Relaxed crystal structures

PuHg8 (I4/mmm), relaxed in r2SCAN:
{"group": "I4/mmm", "cell": {"a": 9.961, "c": 4.547}, "sites": [["Pu", "2a", 0, 0, 0], ["Hg", "8h", 0.3316, 0.3316, 0], ["Hg", "8i", 0.3352, 0, 0]]}

NpRh8 (I4/mmm), relaxed in r2SCAN:
{"group": "I4/mmm", "cell": {"a": 8.238, "c": 3.905}, "sites": [["Np", "2a", 0, 0, 0], ["Rh", "8h", 0.3332, 0.3332, 0], ["Rh", "8i", 0.3352, 0, 0]]}

Fe8Si (I4/mmm), relaxed in r2SCAN:
{"group": "I4/mmm", "cell": {"a": 8.41, "c": 2.953}, "sites": [["Fe", "8h", 0.3338, 0.3338, 0], ["Fe", "8i", 0.3311, 0, 0], ["Si", "2a", 0, 0, 0]]}

Fe8Si (C2/m), relaxed in r2SCAN:
{"group": "C2/m", "cell": {"a": 20.861, "b": 4.026, "c": 4.947, "beta": 90.25}, "sites": [["Fe", "2a", 0, 0, 0], ["Fe", "2c", 0, 0, 0.5], ["Fe", "4i", 0.1109, 0, 0.3282], ["Fe", "4i", 0.113, 0, 0.8256], ["Fe", "4i", 0.2225, 0, 0.6732], ["Fe", "4i", 0.2227, 0, 0.1754], ["Fe", "4i", 0.333, 0, 0.0013], ["Fe", "4i", 0.4426, 0, 0.8306], ["Fe", "4i", 0.4448, 0, 0.3305], ["Si", "4i", 0.3334, 0, 0.5014]]}
